Relaxed structures from a DFT study of the MnP-type NiSi(010) / rock-salt TiN(001) junction

They can include metastable forms and reference structures, such as a clean host or a free molecule. Learned potentials proposed many of the starting structures, and made any amorphous part.

The stack (N80Ni71Si71Ti80), relaxed in r2SCAN under constraints:
302
Lattice="11.8059 0 0 0.4212 12.0991 0 0 0 34" pbc="T T F"
Si 10.085 0.252 6.5
Si 1.438 0.648 6.5
Ni 6.287 0.565 6.5
Ni 3.648 1.163 6.5
Si 5.447 2.672 6.5
Ni 1.649 2.985 6.5
Si 8.606 3.067 6.5
Ni 10.816 3.583 6.5
Si 0.809 5.091 6.5
Ni 8.817 5.405 6.5
Si 3.968 5.487 6.5
Ni 6.178 6.003 6.5
Si 7.976 7.511 6.5
Ni 4.179 7.824 6.5
Si 11.135 7.907 6.5
Ni 1.54 8.423 6.5
Si 3.338 9.931 6.5
Ni 11.347 10.244 6.5
Si 6.497 10.327 6.5
Ni 8.707 10.843 6.5
Si 8.004 0.302 8.166
Ni 9.803 1.811 8.166
Si 0.207 2.326 8.166
Ni 7.164 2.409 8.166
Si 3.366 2.722 8.166
Ni 5.165 4.231 8.166
Si 7.375 4.746 8.166
Ni 2.526 4.829 8.166
Si 10.534 5.142 8.166
Ni 0.527 6.65 8.166
Si 2.737 7.166 8.166
Ni 9.693 7.249 8.166
Si 5.896 7.562 8.166
Ni 7.695 9.07 8.166
Si 9.905 9.586 8.166
Ni 5.055 9.669 8.166
Si 1.258 9.982 8.166
Ni 3.056 11.49 8.166
Si 5.266 12.006 8.166
Ni 12.223 12.088 8.166
Si 10.085 0.252 9.832
Si 1.438 0.648 9.832
Ni 6.287 0.565 9.832
Ni 3.648 1.163 9.832
Si 5.447 2.672 9.832
Ni 1.649 2.985 9.832
Si 8.606 3.067 9.832
Ni 10.816 3.583 9.832
Si 0.809 5.091 9.832
Ni 8.817 5.405 9.832
Si 3.968 5.487 9.832
Ni 6.178 6.003 9.832
Si 7.976 7.511 9.832
Ni 4.179 7.824 9.832
Si 11.135 7.907 9.832
Ni 1.54 8.423 9.832
Si 3.338 9.931 9.832
Ni 11.347 10.244 9.832
Si 6.497 10.327 9.832
Ni 8.707 10.843 9.832
Si 5.198 11.98 11.432
Ni 11.792 0.01 11.511
Si 8.073 0.326 11.46
Ni 9.837 1.818 11.479
Si 0.253 2.31 11.515
Ni 7.17 2.433 11.462
Si 3.288 2.714 11.509
Ni 5.135 4.239 11.503
Ni 2.519 4.824 11.513
Si 7.356 4.771 11.514
Si 10.543 5.143 11.493
Ni 0.532 6.621 11.53
Si 2.769 7.147 11.499
Ni 9.694 7.254 11.49
Si 5.869 7.541 11.533
Ni 7.705 9.059 11.489
Si 9.922 9.596 11.477
Ni 5.039 9.658 11.507
Si 1.248 10.009 11.457
Ni 3.003 11.497 11.48
Ni 6.292 0.599 12.94
Ni 3.523 1.139 13.13
Si 5.361 2.605 13.07
Si 8.688 3.048 13.1
Ni 10.86 3.55 13.141
Si 11.117 8.009 13.114
Ni 1.562 8.416 13.055
Ni 11.394 10.311 13.139
Si 6.572 10.392 13.053
Ni 8.796 10.866 13.118
Si 10.112 0.28 13.222
Si 0.871 5.015 13.208
Si 3.962 5.449 13.217
Ni 8.85 5.4 13.152
Si 7.99 7.505 13.159
Ni 4.151 7.822 13.221
Si 3.31 9.952 13.172
Si 1.298 0.545 13.317
Ni 1.572 2.849 13.301
Ni 6.147 6.039 13.26
Ni 7.193 2.358 14.604
Ni 5.107 9.802 14.596
Si 5.228 12.072 14.592
Si 7.338 4.636 14.674
Ni 0.432 6.738 14.659
Si 2.636 6.968 14.719
Ni 9.713 7.359 14.75
Ni 7.727 9.168 14.686
Si 1.28 9.978 14.74
Si 7.672 0.137 14.771
Ni 5.149 4.057 14.753
Ni 2.603 4.647 14.811
Si 10.563 5.181 14.822
Si 5.832 7.713 14.9
Si 9.988 9.664 14.859
Ni 3.02 11.479 14.856
Ni 9.697 1.632 15.002
Si 11.79 2.375 15.021
Si 3.415 2.461 15.021
Ni 12.218 12.09 15.279
Ni 3.682 8.492 16.001
Ni 8.789 5.438 16.131
Si 5.648 2.205 16.228
Si 0.843 5.104 16.221
Ni 6.253 5.94 16.199
Si 12.007 8.485 16.176
Ni 6.597 11.203 16.193
Ni 1.615 2.959 16.342
Si 8.603 3.211 16.267
Si 7.98 7.503 16.347
Ni 4.022 0.645 16.686
Si 1.652 0.742 16.839
Ni 10.786 3.894 16.784
Si 10.074 0.367 16.861
Ni 7.719 1.154 16.877
Si 4.623 10.305 16.902
Ni 2.126 10.414 16.912
Si 4.772 4.354 17.016
Ni 1.843 7.009 16.969
Si 8.176 9.867 16.962
Ni 10.5 10.109 17.043
Si 4.398 6.766 17.078
N 10.426 0.937 18.62
Ti 6.355 11.578 18.679
N 1.546 0.924 18.777
N 7.48 0.946 18.824
N 4.526 0.953 18.808
Ti 0.233 2.534 18.836
N 4.666 4.018 18.824
N 10.559 3.956 18.796
N 4.733 7.004 18.842
Ti 0.313 8.476 18.829
Ti 3.248 8.562 18.8
N 1.862 10.025 18.811
N 4.849 10.003 18.792
Ti 3.095 2.424 18.876
Ti 6.072 2.422 18.85
Ti 9.014 2.528 18.87
N 1.683 3.959 18.866
N 7.599 3.978 18.903
Ti 3.08 5.405 18.879
Ti 0.219 5.484 18.863
Ti 6.322 5.494 18.932
Ti 9.147 5.505 18.853
N 1.775 7.012 18.894
N 10.648 6.975 18.856
Ti 9.228 8.388 18.904
N 7.793 9.984 18.856
N 10.75 10.009 18.932
Ti 0.464 11.476 18.867
Ti 9.249 11.506 18.917
Ti 3.442 11.584 18.918
N 7.709 6.973 18.958
Ti 6.339 8.485 18.961
Ti 1.568 0.94 20.93
Ti 10.426 0.936 20.903
N 0.15 2.446 20.92
N 3.109 2.45 20.934
N 9.013 2.449 20.938
Ti 4.638 3.972 20.931
Ti 4.718 6.998 20.933
N 3.314 8.514 20.926
Ti 4.845 10.027 20.943
N 0.467 11.529 20.931
N 6.37 11.528 20.923
Ti 4.556 0.944 20.975
Ti 7.466 0.943 20.969
N 6.058 2.461 20.952
Ti 1.674 3.958 20.978
Ti 7.598 3.95 20.987
Ti 10.542 3.955 20.968
N 0.262 5.472 20.954
N 3.207 5.478 20.958
N 6.163 5.481 20.978
N 9.131 5.469 20.954
Ti 1.786 6.997 20.968
Ti 7.7 6.975 21.021
Ti 10.66 6.986 21.002
N 0.36 8.499 20.96
N 6.27 8.505 20.962
N 9.222 8.5 20.974
Ti 1.882 10.002 20.957
Ti 7.795 10.038 20.955
Ti 10.751 10.01 20.973
N 3.421 11.532 20.969
N 9.328 11.533 20.968
N 1.577 0.939 23.064
N 4.529 0.938 23.076
N 7.479 0.94 23.074
N 10.434 0.942 23.052
Ti 0.152 2.446 23.063
Ti 3.104 2.447 23.065
Ti 6.051 2.45 23.064
Ti 9.012 2.453 23.06
N 1.686 3.964 23.087
N 4.633 3.963 23.071
N 7.587 3.962 23.099
N 10.541 3.963 23.074
Ti 0.258 5.471 23.071
Ti 3.22 5.481 23.086
Ti 6.161 5.478 23.07
Ti 9.12 5.475 23.082
N 1.789 6.991 23.074
N 4.736 6.991 23.073
N 7.694 6.989 23.11
N 10.645 6.988 23.102
Ti 0.366 8.502 23.092
Ti 3.32 8.507 23.077
Ti 6.26 8.501 23.053
Ti 9.219 8.502 23.087
N 1.893 10.015 23.072
N 4.845 10.018 23.068
N 7.795 10.018 23.079
N 10.749 10.015 23.077
Ti 0.474 11.532 23.065
Ti 3.422 11.527 23.067
Ti 6.37 11.525 23.095
Ti 9.327 11.537 23.078
Ti 1.578 0.94 25.198
Ti 4.529 0.94 25.198
Ti 7.481 0.94 25.198
Ti 10.432 0.94 25.198
N 0.155 2.453 25.198
N 3.106 2.453 25.198
N 6.058 2.453 25.198
N 9.009 2.453 25.198
Ti 1.683 3.965 25.198
Ti 4.635 3.965 25.198
Ti 7.586 3.965 25.198
Ti 10.538 3.965 25.198
N 0.26 5.477 25.198
N 3.212 5.477 25.198
N 6.163 5.477 25.198
N 9.114 5.477 25.198
Ti 1.788 6.99 25.198
Ti 4.74 6.99 25.198
Ti 7.691 6.99 25.198
Ti 10.643 6.99 25.198
N 0.365 8.502 25.198
N 3.317 8.502 25.198
N 6.268 8.502 25.198
N 9.22 8.502 25.198
Ti 1.894 10.015 25.198
Ti 4.845 10.015 25.198
Ti 7.797 10.015 25.198
Ti 10.748 10.015 25.198
N 0.471 11.527 25.198
N 3.422 11.527 25.198
N 6.374 11.527 25.198
N 9.325 11.527 25.198
N 1.578 0.94 27.316
N 4.529 0.94 27.316
N 7.481 0.94 27.316
N 10.432 0.94 27.316
Ti 0.155 2.453 27.316
Ti 3.106 2.453 27.316
Ti 6.058 2.453 27.316
Ti 9.009 2.453 27.316
N 1.683 3.965 27.316
N 4.635 3.965 27.316
N 7.586 3.965 27.316
N 10.538 3.965 27.316
Ti 0.26 5.477 27.316
Ti 3.212 5.477 27.316
Ti 6.163 5.477 27.316
Ti 9.114 5.477 27.316
N 1.788 6.99 27.316
N 4.74 6.99 27.316
N 7.691 6.99 27.316
N 10.643 6.99 27.316
Ti 0.365 8.502 27.316
Ti 3.317 8.502 27.316
Ti 6.268 8.502 27.316
Ti 9.22 8.502 27.316
N 1.894 10.015 27.316
N 4.845 10.015 27.316
N 7.797 10.015 27.316
N 10.748 10.015 27.316
Ti 0.471 11.527 27.316
Ti 3.422 11.527 27.316
Ti 6.374 11.527 27.316
Ti 9.325 11.527 27.316

The stack (N80Ni70Si70Ti80), relaxed in r2SCAN under constraints:
300
Lattice="11.8059 0 0 0.4212 12.0991 0 0 0 34" pbc="T T F"
Si 10.085 0.252 6.5
Si 1.438 0.648 6.5
Ni 6.287 0.565 6.5
Ni 3.648 1.163 6.5
Si 5.447 2.672 6.5
Ni 1.649 2.985 6.5
Si 8.606 3.067 6.5
Ni 10.816 3.583 6.5
Si 0.809 5.091 6.5
Ni 8.817 5.405 6.5
Si 3.968 5.487 6.5
Ni 6.178 6.003 6.5
Si 7.976 7.511 6.5
Ni 4.179 7.824 6.5
Si 11.135 7.907 6.5
Ni 1.54 8.423 6.5
Si 3.338 9.931 6.5
Ni 11.347 10.244 6.5
Si 6.497 10.327 6.5
Ni 8.707 10.843 6.5
Si 8.004 0.302 8.166
Ni 9.803 1.811 8.166
Si 0.207 2.326 8.166
Ni 7.164 2.409 8.166
Si 3.366 2.722 8.166
Ni 5.165 4.231 8.166
Si 7.375 4.746 8.166
Ni 2.526 4.829 8.166
Si 10.534 5.142 8.166
Ni 0.527 6.65 8.166
Si 2.737 7.166 8.166
Ni 9.693 7.249 8.166
Si 5.896 7.562 8.166
Ni 7.695 9.07 8.166
Si 9.905 9.586 8.166
Ni 5.055 9.669 8.166
Si 1.258 9.982 8.166
Ni 3.056 11.49 8.166
Si 5.266 12.006 8.166
Ni 12.223 12.088 8.166
Si 10.085 0.252 9.832
Si 1.438 0.648 9.832
Ni 6.287 0.565 9.832
Ni 3.648 1.163 9.832
Si 5.447 2.672 9.832
Ni 1.649 2.985 9.832
Si 8.606 3.067 9.832
Ni 10.816 3.583 9.832
Si 0.809 5.091 9.832
Ni 8.817 5.405 9.832
Si 3.968 5.487 9.832
Ni 6.178 6.003 9.832
Si 7.976 7.511 9.832
Ni 4.179 7.824 9.832
Si 11.135 7.907 9.832
Ni 1.54 8.423 9.832
Si 3.338 9.931 9.832
Ni 11.347 10.244 9.832
Si 6.497 10.327 9.832
Ni 8.707 10.843 9.832
Ni 11.791 0.01 11.514
Si 8.053 0.317 11.475
Ni 9.821 1.804 11.488
Si 0.23 2.298 11.485
Ni 7.162 2.424 11.481
Si 3.329 2.713 11.492
Ni 5.146 4.236 11.486
Si 7.365 4.74 11.499
Ni 2.527 4.815 11.487
Si 10.531 5.131 11.49
Ni 0.519 6.632 11.509
Si 2.753 7.139 11.474
Ni 9.697 7.245 11.491
Si 5.884 7.566 11.503
Ni 7.704 9.066 11.518
Si 9.927 9.586 11.474
Ni 5.043 9.682 11.533
Si 1.262 10.018 11.458
Ni 3.009 11.515 11.496
Si 5.198 11.997 11.452
Ni 6.252 0.613 12.977
Ni 1.57 8.421 13.042
Si 5.362 2.668 13.132
Si 8.679 2.995 13.14
Ni 10.849 3.521 13.12
Si 0.835 5.001 13.111
Si 8.021 7.468 13.142
Ni 4.165 7.838 13.145
Si 11.151 7.991 13.118
Ni 11.405 10.302 13.136
Si 6.555 10.415 13.131
Ni 8.817 10.854 13.114
Ni 3.543 1.192 13.175
Ni 1.608 2.913 13.199
Ni 8.823 5.347 13.157
Si 3.964 5.461 13.181
Ni 6.173 6.002 13.179
Si 3.266 9.989 13.209
Si 10.129 0.289 13.262
Si 1.359 0.596 13.283
Ni 7.161 2.312 14.639
Ni 0.51 6.646 14.615
Ni 7.792 9.147 14.64
Ni 5.014 9.777 14.615
Si 4.774 0.012 14.682
Si 7.272 4.599 14.71
Si 2.696 7.158 14.718
Ni 9.753 7.296 14.727
Si 5.95 7.733 14.724
Si 7.701 0.1 14.753
Ni 2.533 4.769 14.821
Si 10.525 5.123 14.765
Si 10.034 9.598 14.826
Si 1.238 10.023 14.773
Ni 5.081 4.089 14.884
Si 0.121 2.407 15.014
Si 3.3 2.618 15.003
Ni 2.972 11.507 14.96
Ni 9.788 1.633 15.083
Ni 0.06 0.084 15.152
Ni 8.777 5.373 16.111
Ni 6.233 6.028 16.096
Si 0.345 8.371 16.124
Ni 6.653 11.017 16.121
Si 5.536 2.104 16.223
Si 0.671 5.044 16.173
Ni 4.207 7.909 16.162
Si 8.533 3.142 16.291
Si 7.994 7.442 16.297
Si 4.057 5.636 16.368
Ni 1.634 3.036 16.583
Si 1.801 0.765 16.746
Ni 10.731 3.721 16.708
Si 10.181 0.113 16.788
Ni 7.782 0.987 16.838
Ni 4.149 0.238 16.867
Ni 1.907 6.782 16.897
Si 4.795 9.923 16.947
Si 8.179 9.704 16.995
Ni 10.523 9.85 17.019
N 1.565 0.579 18.631
N 10.483 0.646 18.594
N 1.739 3.642 18.724
N 10.588 3.652 18.742
Ti 3.312 8.177 18.749
Ti 6.435 11.299 18.685
N 4.552 0.615 18.794
N 7.516 0.659 18.769
Ti 0.215 2.19 18.791
Ti 3.209 2.184 18.808
Ti 6.103 2.187 18.785
Ti 9.042 2.207 18.826
N 4.651 3.652 18.84
N 7.591 3.673 18.831
Ti 3.238 5.14 18.831
Ti 6.159 5.118 18.83
Ti 0.264 5.183 18.803
Ti 9.109 5.157 18.786
N 1.826 6.677 18.829
N 10.67 6.66 18.805
Ti 6.256 8.028 18.792
Ti 9.271 8.072 18.82
Ti 0.402 8.209 18.796
N 1.909 9.688 18.788
N 4.899 9.706 18.793
N 7.823 9.687 18.825
N 7.704 6.639 18.896
N 4.762 6.672 18.907
N 10.765 9.68 18.888
Ti 0.496 11.128 18.851
Ti 3.366 11.163 18.856
Ti 9.349 11.251 18.87
Ti 1.603 0.624 20.863
Ti 4.573 0.614 20.899
Ti 7.497 0.632 20.92
Ti 10.458 0.631 20.857
N 0.187 2.136 20.85
N 3.132 2.127 20.866
N 6.08 2.139 20.911
N 9.038 2.143 20.889
Ti 4.657 3.633 20.932
Ti 7.62 3.642 20.93
Ti 1.704 3.652 20.9
Ti 10.57 3.651 20.906
N 0.295 5.159 20.891
N 3.24 5.156 20.921
N 6.182 5.154 20.91
N 9.143 5.154 20.889
Ti 1.812 6.668 20.921
Ti 4.75 6.677 20.934
Ti 7.712 6.659 20.937
Ti 10.679 6.655 20.928
N 0.389 8.175 20.908
N 3.343 8.187 20.891
N 6.293 8.177 20.891
N 9.24 8.174 20.905
Ti 1.917 9.678 20.929
Ti 4.881 9.696 20.862
Ti 7.817 9.711 20.87
Ti 10.764 9.68 20.927
N 0.49 11.205 20.879
N 3.45 11.205 20.901
N 6.403 11.212 20.87
N 9.354 11.217 20.92
N 1.604 0.621 23
N 4.554 0.617 23.014
N 7.506 0.622 23.021
N 10.46 0.624 23.002
Ti 0.185 2.131 22.995
Ti 3.126 2.124 23.007
Ti 6.08 2.13 23.03
Ti 9.04 2.138 23.007
N 1.711 3.645 23.02
N 4.658 3.643 23.043
N 7.611 3.644 23.041
N 10.566 3.645 23.017
Ti 0.281 5.151 23.011
Ti 3.238 5.158 23.038
Ti 6.193 5.158 23.032
Ti 9.141 5.158 23.025
N 1.813 6.671 23.025
N 4.764 6.671 23.044
N 7.717 6.668 23.045
N 10.668 6.669 23.042
Ti 0.393 8.183 23.035
Ti 3.345 8.191 23.039
Ti 6.293 8.183 23.033
Ti 9.239 8.177 23.035
N 1.918 9.695 23.037
N 4.873 9.698 23.012
N 7.821 9.696 23.014
N 10.772 9.695 23.026
Ti 0.503 11.218 22.999
Ti 3.445 11.206 23.012
Ti 6.396 11.204 23.038
Ti 9.35 11.213 23.026
Ti 1.603 0.621 25.145
Ti 4.555 0.621 25.145
Ti 7.506 0.621 25.145
Ti 10.457 0.621 25.145
N 0.18 2.133 25.145
N 3.131 2.133 25.145
N 6.083 2.133 25.145
N 9.034 2.133 25.145
Ti 1.708 3.645 25.145
Ti 4.66 3.645 25.145
Ti 7.611 3.645 25.145
Ti 10.563 3.645 25.145
N 0.285 5.158 25.145
N 3.237 5.158 25.145
N 6.188 5.158 25.145
N 9.14 5.158 25.145
Ti 1.814 6.67 25.145
Ti 4.765 6.67 25.145
Ti 7.717 6.67 25.145
Ti 10.668 6.67 25.145
N 0.391 8.183 25.145
N 3.342 8.183 25.145
N 6.294 8.183 25.145
N 9.245 8.183 25.145
Ti 1.919 9.695 25.145
Ti 4.87 9.695 25.145
Ti 7.822 9.695 25.145
Ti 10.773 9.695 25.145
N 0.496 11.207 25.145
N 3.447 11.207 25.145
N 6.399 11.207 25.145
N 9.35 11.207 25.145
N 1.603 0.621 27.263
N 4.555 0.621 27.263
N 7.506 0.621 27.263
N 10.457 0.621 27.263
Ti 0.18 2.133 27.263
Ti 3.131 2.133 27.263
Ti 6.083 2.133 27.263
Ti 9.034 2.133 27.263
N 1.708 3.645 27.263
N 4.66 3.645 27.263
N 7.611 3.645 27.263
N 10.563 3.645 27.263
Ti 0.285 5.158 27.263
Ti 3.237 5.158 27.263
Ti 6.188 5.158 27.263
Ti 9.14 5.158 27.263
N 1.814 6.67 27.263
N 4.765 6.67 27.263
N 7.717 6.67 27.263
N 10.668 6.67 27.263
Ti 0.391 8.183 27.263
Ti 3.342 8.183 27.263
Ti 6.294 8.183 27.263
Ti 9.245 8.183 27.263
N 1.919 9.695 27.263
N 4.87 9.695 27.263
N 7.822 9.695 27.263
N 10.773 9.695 27.263
Ti 0.496 11.207 27.263
Ti 3.447 11.207 27.263
Ti 6.399 11.207 27.263
Ti 9.35 11.207 27.263

The stack (N80Ni70Si70Ti80), relaxed in r2SCAN under constraints:
300
Lattice="11.8059 0 0 0.4212 12.0991 0 0 0 34" pbc="T T F"
Si 10.085 0.252 6.5
Si 1.438 0.648 6.5
Ni 6.287 0.565 6.5
Ni 3.648 1.163 6.5
Si 5.447 2.672 6.5
Ni 1.649 2.985 6.5
Si 8.606 3.067 6.5
Ni 10.816 3.583 6.5
Si 0.809 5.091 6.5
Ni 8.817 5.405 6.5
Si 3.968 5.487 6.5
Ni 6.178 6.003 6.5
Si 7.976 7.511 6.5
Ni 4.179 7.824 6.5
Si 11.135 7.907 6.5
Ni 1.54 8.423 6.5
Si 3.338 9.931 6.5
Ni 11.347 10.244 6.5
Si 6.497 10.327 6.5
Ni 8.707 10.843 6.5
Si 8.004 0.302 8.166
Ni 9.803 1.811 8.166
Si 0.207 2.326 8.166
Ni 7.164 2.409 8.166
Si 3.366 2.722 8.166
Ni 5.165 4.231 8.166
Si 7.375 4.746 8.166
Ni 2.526 4.829 8.166
Si 10.534 5.142 8.166
Ni 0.527 6.65 8.166
Si 2.737 7.166 8.166
Ni 9.693 7.249 8.166
Si 5.896 7.562 8.166
Ni 7.695 9.07 8.166
Si 9.905 9.586 8.166
Ni 5.055 9.669 8.166
Si 1.258 9.982 8.166
Ni 3.056 11.49 8.166
Si 5.266 12.006 8.166
Ni 12.223 12.088 8.166
Si 10.085 0.252 9.832
Si 1.438 0.648 9.832
Ni 6.287 0.565 9.832
Ni 3.648 1.163 9.832
Si 5.447 2.672 9.832
Ni 1.649 2.985 9.832
Si 8.606 3.067 9.832
Ni 10.816 3.583 9.832
Si 0.809 5.091 9.832
Ni 8.817 5.405 9.832
Si 3.968 5.487 9.832
Ni 6.178 6.003 9.832
Si 7.976 7.511 9.832
Ni 4.179 7.824 9.832
Si 11.135 7.907 9.832
Ni 1.54 8.423 9.832
Si 3.338 9.931 9.832
Ni 11.347 10.244 9.832
Si 6.497 10.327 9.832
Ni 8.707 10.843 9.832
Si 5.19 11.989 11.442
Ni 11.793 0.006 11.51
Si 8.06 0.332 11.458
Ni 9.828 1.812 11.478
Si 0.235 2.296 11.483
Ni 7.163 2.431 11.478
Si 3.329 2.713 11.491
Ni 5.151 4.236 11.486
Ni 2.528 4.816 11.488
Si 7.373 4.754 11.51
Si 10.52 5.134 11.494
Ni 0.511 6.634 11.515
Si 2.747 7.145 11.474
Ni 9.69 7.247 11.5
Si 5.898 7.559 11.512
Ni 7.707 9.056 11.528
Si 9.928 9.576 11.471
Ni 5.039 9.674 11.521
Si 1.259 10.014 11.46
Ni 3.004 11.511 11.497
Ni 6.257 0.602 12.951
Ni 1.558 8.424 13.046
Si 5.361 2.651 13.117
Si 8.688 2.993 13.131
Ni 10.855 3.523 13.119
Si 0.833 5.002 13.109
Ni 4.176 7.841 13.136
Si 11.127 7.983 13.148
Ni 11.398 10.296 13.134
Si 6.555 10.418 13.091
Ni 8.824 10.873 13.079
Si 10.139 0.289 13.242
Ni 3.543 1.181 13.169
Ni 1.61 2.908 13.195
Ni 8.823 5.358 13.187
Si 3.972 5.475 13.168
Ni 6.183 6.007 13.197
Si 8.044 7.491 13.217
Si 3.267 9.983 13.211
Si 1.36 0.591 13.281
Ni 7.168 2.268 14.608
Ni 0.525 6.654 14.614
Ni 7.758 9.221 14.632
Ni 5.03 9.776 14.601
Si 4.797 0.001 14.669
Si 7.263 4.544 14.674
Si 2.71 7.163 14.711
Si 5.985 7.748 14.738
Si 7.669 0.047 14.753
Ni 2.537 4.763 14.788
Si 10.544 5.145 14.762
Ni 9.748 7.324 14.789
Si 9.994 9.612 14.819
Si 1.237 10.028 14.77
Ni 5.066 4.076 14.855
Ni 9.81 1.642 15.045
Si 0.132 2.411 15.012
Si 3.301 2.602 14.998
Ni 2.984 11.505 14.964
Ni 0.063 0.084 15.155
Ni 6.206 5.983 16.03
Ni 8.761 5.334 16.057
Si 0.33 8.377 16.115
Ni 6.65 11 16.142
Si 5.553 2.147 16.211
Si 0.696 5.062 16.169
Ni 4.215 7.919 16.162
Si 8.547 3.115 16.254
Si 4.036 5.634 16.341
Ni 1.642 3.053 16.567
Si 1.801 0.786 16.741
Ni 10.743 3.747 16.698
Si 10.171 0.143 16.771
Ni 4.161 0.292 16.837
Ni 7.782 0.99 16.82
Ni 1.911 6.818 16.895
Si 7.896 7.138 16.915
Si 4.77 9.96 16.929
Si 8.163 9.575 16.957
Ni 10.526 9.883 16.994
N 1.575 0.633 18.622
N 10.489 0.694 18.574
N 1.751 3.69 18.713
N 10.596 3.709 18.723
Ti 9.157 5.204 18.733
Ti 3.31 8.233 18.74
Ti 6.443 11.347 18.667
N 4.558 0.667 18.778
N 7.522 0.704 18.752
Ti 0.219 2.247 18.78
Ti 3.229 2.246 18.798
Ti 6.119 2.233 18.769
Ti 9.045 2.253 18.808
N 4.663 3.704 18.821
N 7.602 3.735 18.81
Ti 6.134 5.142 18.794
Ti 0.284 5.241 18.793
Ti 3.247 5.201 18.821
N 1.837 6.73 18.824
N 10.699 6.723 18.806
N 7.734 6.751 18.788
Ti 6.197 8.138 18.816
Ti 0.432 8.264 18.791
N 7.84 9.743 18.809
N 1.92 9.75 18.779
N 4.894 9.766 18.791
Ti 0.497 11.18 18.838
Ti 3.386 11.219 18.847
Ti 9.34 11.293 18.842
N 4.766 6.726 18.892
Ti 9.378 8.209 18.878
N 10.791 9.746 18.874
Ti 10.47 0.69 20.844
N 0.196 2.194 20.837
Ti 1.609 0.68 20.853
Ti 4.581 0.669 20.888
Ti 7.508 0.689 20.908
N 3.145 2.185 20.854
N 6.094 2.197 20.895
N 9.046 2.201 20.87
Ti 1.715 3.704 20.887
Ti 4.676 3.696 20.917
Ti 7.635 3.711 20.904
Ti 10.577 3.711 20.89
N 0.31 5.213 20.88
N 3.251 5.211 20.91
N 6.198 5.217 20.879
N 9.155 5.218 20.859
Ti 1.828 6.728 20.918
Ti 4.762 6.731 20.923
Ti 7.727 6.721 20.876
Ti 10.697 6.707 20.922
N 0.408 8.235 20.904
N 3.352 8.245 20.884
N 6.304 8.24 20.886
N 9.261 8.241 20.912
Ti 1.931 9.743 20.922
Ti 4.884 9.757 20.866
Ti 7.828 9.778 20.866
Ti 10.792 9.754 20.932
N 0.504 11.268 20.869
N 3.46 11.267 20.893
N 6.412 11.271 20.859
N 9.367 11.28 20.9
N 1.616 0.682 22.987
N 4.568 0.679 23.002
N 7.519 0.684 23.007
N 10.471 0.686 22.989
Ti 0.196 2.192 22.979
Ti 3.139 2.185 22.994
Ti 6.093 2.191 23.016
Ti 9.051 2.2 22.99
N 1.724 3.704 23.007
N 4.672 3.704 23.029
N 7.624 3.706 23.021
N 10.577 3.706 23.002
Ti 0.294 5.21 22.999
Ti 3.251 5.216 23.025
Ti 6.21 5.22 23.01
Ti 9.151 5.219 23.009
N 1.827 6.729 23.015
N 4.777 6.729 23.03
N 7.73 6.728 23.007
N 10.681 6.728 23.03
Ti 0.408 8.242 23.026
Ti 3.357 8.249 23.029
Ti 6.308 8.243 23.012
Ti 9.251 8.237 23.014
N 1.931 9.755 23.027
N 4.885 9.758 23.003
N 7.833 9.758 23.004
N 10.786 9.757 23.019
Ti 0.516 11.28 22.988
Ti 3.458 11.269 23.002
Ti 6.41 11.267 23.026
Ti 9.362 11.277 23.015
Ti 1.616 0.682 25.131
Ti 4.567 0.682 25.131
Ti 7.519 0.682 25.131
Ti 10.47 0.682 25.131
N 0.193 2.194 25.131
N 3.144 2.194 25.131
N 6.096 2.194 25.131
N 9.047 2.194 25.131
Ti 1.721 3.707 25.131
Ti 4.673 3.707 25.131
Ti 7.624 3.707 25.131
Ti 10.576 3.707 25.131
N 0.298 5.219 25.131
N 3.25 5.219 25.131
N 6.201 5.219 25.131
N 9.152 5.219 25.131
Ti 1.826 6.731 25.131
Ti 4.778 6.731 25.131
Ti 7.729 6.731 25.131
Ti 10.681 6.731 25.131
N 0.403 8.244 25.131
N 3.355 8.244 25.131
N 6.306 8.244 25.131
N 9.258 8.244 25.131
Ti 1.932 9.756 25.131
Ti 4.883 9.756 25.131
Ti 7.835 9.756 25.131
Ti 10.786 9.756 25.131
N 0.509 11.268 25.131
N 3.46 11.268 25.131
N 6.412 11.268 25.131
N 9.363 11.268 25.131
N 1.616 0.682 27.249
N 4.567 0.682 27.249
N 7.519 0.682 27.249
N 10.47 0.682 27.249
Ti 0.193 2.194 27.249
Ti 3.144 2.194 27.249
Ti 6.096 2.194 27.249
Ti 9.047 2.194 27.249
N 1.721 3.707 27.249
N 4.673 3.707 27.249
N 7.624 3.707 27.249
N 10.576 3.707 27.249
Ti 0.298 5.219 27.249
Ti 3.25 5.219 27.249
Ti 6.201 5.219 27.249
Ti 9.152 5.219 27.249
N 1.826 6.731 27.249
N 4.778 6.731 27.249
N 7.729 6.731 27.249
N 10.681 6.731 27.249
Ti 0.403 8.244 27.249
Ti 3.355 8.244 27.249
Ti 6.306 8.244 27.249
Ti 9.258 8.244 27.249
N 1.932 9.756 27.249
N 4.883 9.756 27.249
N 7.835 9.756 27.249
N 10.786 9.756 27.249
Ti 0.509 11.268 27.249
Ti 3.46 11.268 27.249
Ti 6.412 11.268 27.249
Ti 9.363 11.268 27.249
